Relaxed structures: LiSeAsS

Superlattices of LiSeAsS and LiSePS were built with (001) interfaces. Each has n planes of As and then n of P, and n was varied. Indices refer to the conventional cell of the ordered crystal (Pm). Each stands free: its atoms and lattice relaxed, so the two kinds of layer share one in-plane lattice. The two pure crystals are given unstrained, in the same structure.

LiSeAsS (Pm), relaxed in LDA (VASP):
{"group": "Pm", "cell": {"a": 3.781, "b": 3.706, "c": 5.443, "beta": 92.88}, "sites": [["As", "1b", 0.5226, 0.5, 0.4266], ["Li", "1a", 0.9807, 0, 0.0015], ["S", "1b", 0.4711, 0.5, 0.0235], ["Se", "1a", 0.968, 0, 0.5161]]}

Li2Se2AsPS2 (Pm), 1 + 1 superlattice, relaxed in LDA (VASP):
{"group": "Pm", "cell": {"a": 3.735, "b": 3.641, "c": 10.864, "beta": 93.13}, "sites": [["As", "1b", 0.4858, 0.5, 0.2873], ["Li", "1a", 0.0081, 0, 0.9967], ["Li", "1a", 0.0338, 0, 0.5026], ["P", "1b", 0.461, 0.5, 0.7908], ["S", "1b", 0.5197, 0.5, 0.9805], ["S", "1b", 0.5365, 0.5, 0.4892], ["Se", "1a", 0.0261, 0, 0.2394], ["Se", "1a", 0.0442, 0, 0.7459]]}

Li2Se2AsPS2 (Pm), 1 + 1 superlattice, relaxed in r2SCAN (VASP):
{"group": "Pm", "cell": {"a": 3.89, "b": 3.684, "c": 11.258, "beta": 94.51}, "sites": [["As", "1b", 0.4709, 0.5, 0.2895], ["Li", "1a", 0.0098, 0, 0.9955], ["Li", "1a", 0.0217, 0, 0.5045], ["P", "1b", 0.4569, 0.5, 0.794], ["S", "1b", 0.5213, 0.5, 0.9764], ["S", "1b", 0.5265, 0.5, 0.4839], ["Se", "1a", 0.044, 0, 0.2406], ["Se", "1a", 0.064, 0, 0.7479]]}

Li2Se2AsPS2 (Pm), 2 + 2 superlattice, relaxed in PBEsol (GPAW):
{"group": "Pm", "cell": {"a": 3.775, "b": 3.663, "c": 22.146, "beta": 93.4}, "sites": [["As", "1b", 0.4718, 0.5, 0.1425], ["As", "1b", 0.4899, 0.5, 0.3958], ["Li", "1a", 0.0031, 0, 0.9966], ["Li", "1a", 0.0204, 0, 0.7494], ["Li", "1a", 0.0207, 0, 0.2502], ["Li", "1a", 0.0389, 0, 0.5028], ["P", "1b", 0.4534, 0.5, 0.8943], ["P", "1b", 0.4709, 0.5, 0.6476], ["S", "1b", 0.5117, 0.5, 0.9878], ["S", "1b", 0.5229, 0.5, 0.2419], ["S", "1b", 0.529, 0.5, 0.7412], ["S", "1b", 0.5415, 0.5, 0.4953], ["Se", "1a", 0.019, 0, 0.1184], ["Se", "1a", 0.0369, 0, 0.3719], ["Se", "1a", 0.0415, 0, 0.8717], ["Se", "1a", 0.0588, 0, 0.625]]}

Li2Se2AsPS2 (Pm), 2 + 2 superlattice, relaxed in LDA (VASP):
{"group": "Pm", "cell": {"a": 3.735, "b": 3.641, "c": 21.731, "beta": 93.14}, "sites": [["As", "1b", 0.4755, 0.5, 0.1418], ["As", "1b", 0.4926, 0.5, 0.3954], ["Li", "1a", 0.0027, 0, 0.9965], ["Li", "1a", 0.0178, 0, 0.7495], ["Li", "1a", 0.0216, 0, 0.2501], ["Li", "1a", 0.0366, 0, 0.5029], ["P", "1b", 0.4556, 0.5, 0.8937], ["P", "1b", 0.4721, 0.5, 0.6472], ["S", "1b", 0.5137, 0.5, 0.9886], ["S", "1b", 0.5252, 0.5, 0.2428], ["S", "1b", 0.5301, 0.5, 0.7421], ["S", "1b", 0.5423, 0.5, 0.4964], ["Se", "1a", 0.0168, 0, 0.1179], ["Se", "1a", 0.034, 0, 0.3715], ["Se", "1a", 0.0387, 0, 0.8712], ["Se", "1a", 0.0552, 0, 0.6247]]}

Li2Se2AsPS2 (Pm), 2 + 2 superlattice, relaxed in r2SCAN (VASP):
{"group": "Pm", "cell": {"a": 3.887, "b": 3.687, "c": 22.509, "beta": 94.51}, "sites": [["As", "1b", 0.4596, 0.5, 0.1427], ["As", "1b", 0.4803, 0.5, 0.396], ["Li", "1a", 0.0083, 0, 0.25], ["Li", "1a", 0.0214, 0, 0.75], ["Li", "1a", 0.0344, 0, 0.5033], ["Li", "1a", 0.9962, 0, 0.9972], ["P", "1b", 0.4486, 0.5, 0.8956], ["P", "1b", 0.4688, 0.5, 0.6489], ["S", "1b", 0.5107, 0.5, 0.9869], ["S", "1b", 0.5158, 0.5, 0.2398], ["S", "1b", 0.5317, 0.5, 0.7402], ["S", "1b", 0.5377, 0.5, 0.4932], ["Se", "1a", 0.032, 0, 0.1186], ["Se", "1a", 0.0522, 0, 0.3718], ["Se", "1a", 0.0564, 0, 0.8724], ["Se", "1a", 0.0761, 0, 0.6257]]}

Li2Se2AsPS2 (Pm), 3 + 3 superlattice, relaxed in PBEsol (GPAW):
{"group": "Pm", "cell": {"a": 3.782, "b": 3.663, "c": 33.142, "beta": 93.18}, "sites": [["As", "1b", 0.6274, 0.5, 0.0938], ["As", "1b", 0.7835, 0.5, 0.2625], ["As", "1b", 0.938, 0.5, 0.4313], ["Li", "1a", 0.1498, 0, 0.1657], ["Li", "1a", 0.3065, 0, 0.3345], ["Li", "1a", 0.4603, 0, 0.5028], ["Li", "1a", 0.6427, 0, 0.6673], ["Li", "1a", 0.8185, 0, 0.8319], ["Li", "1a", 0.9977, 0, 0.9969], ["P", "1b", 0.1247, 0.5, 0.5993], ["P", "1b", 0.301, 0.5, 0.764], ["P", "1b", 0.4795, 0.5, 0.9285], ["S", "1b", 0.1282, 0.5, 0.6618], ["S", "1b", 0.3045, 0.5, 0.8265], ["S", "1b", 0.4826, 0.5, 0.991], ["S", "1b", 0.6414, 0.5, 0.1602], ["S", "1b", 0.7977, 0.5, 0.3289], ["S", "1b", 0.952, 0.5, 0.4977], ["Se", "1a", 0.0629, 0, 0.0783], ["Se", "1a", 0.2188, 0, 0.247], ["Se", "1a", 0.3735, 0, 0.4158], ["Se", "1a", 0.5214, 0, 0.5844], ["Se", "1a", 0.6979, 0, 0.749], ["Se", "1a", 0.8763, 0, 0.9136]]}

Li2Se2AsPS2 (Pm), 3 + 3 superlattice, relaxed in LDA (VASP):
{"group": "Pm", "cell": {"a": 3.743, "b": 3.642, "c": 32.519, "beta": 93.12}, "sites": [["As", "1b", 0.4667, 0.5, 0.0934], ["As", "1b", 0.4823, 0.5, 0.2621], ["As", "1b", 0.4986, 0.5, 0.431], ["Li", "1a", 0.0102, 0, 0.8319], ["Li", "1a", 0.0127, 0, 0.1658], ["Li", "1a", 0.0253, 0, 0.6673], ["Li", "1a", 0.0282, 0, 0.3346], ["Li", "1a", 0.0449, 0, 0.5028], ["Li", "1a", 0.9953, 0, 0.9969], ["P", "1b", 0.4484, 0.5, 0.9281], ["P", "1b", 0.4637, 0.5, 0.7636], ["P", "1b", 0.479, 0.5, 0.599], ["S", "1b", 0.5074, 0.5, 0.9914], ["S", "1b", 0.5174, 0.5, 0.1608], ["S", "1b", 0.5225, 0.5, 0.827], ["S", "1b", 0.5333, 0.5, 0.3296], ["S", "1b", 0.5379, 0.5, 0.6624], ["S", "1b", 0.55, 0.5, 0.4984], ["Se", "1a", 0.0106, 0, 0.0779], ["Se", "1a", 0.0262, 0, 0.2468], ["Se", "1a", 0.0322, 0, 0.9132], ["Se", "1a", 0.0424, 0, 0.4156], ["Se", "1a", 0.0475, 0, 0.7486], ["Se", "1a", 0.0629, 0, 0.5841]]}

LiSePS (Pm), relaxed in LDA (VASP):
{"group": "Pm", "cell": {"a": 3.708, "b": 3.573, "c": 5.39, "beta": 93.69}, "sites": [["Li", "1a", 0.9789, 0, 0.0008], ["P", "1b", 0.534, 0.5, 0.4192], ["S", "1b", 0.4718, 0.5, 0.0364], ["Se", "1a", 0.9578, 0, 0.5114]]}

LiSePS (Pm), relaxed in r2SCAN (VASP):
{"group": "Pm", "cell": {"a": 3.86, "b": 3.61, "c": 5.59, "beta": 95.17}, "sites": [["Li", "1a", 0.9748, 0, 0.9991], ["P", "1b", 0.5454, 0.5, 0.414], ["S", "1b", 0.4759, 0.5, 0.0458], ["Se", "1a", 0.9463, 0, 0.5088]]}

LiSePS (Pm), relaxed in OFR2 (VASP):
{"group": "Pm", "cell": {"a": 3.802, "b": 3.604, "c": 5.497, "beta": 93.79}, "sites": [["Li", "1a", 0.0014, 0, 0.0046], ["P", "1b", 0.5276, 0.5, 0.415], ["S", "1b", 0.4761, 0.5, 0.0392], ["Se", "1a", 0.9372, 0, 0.5089]]}
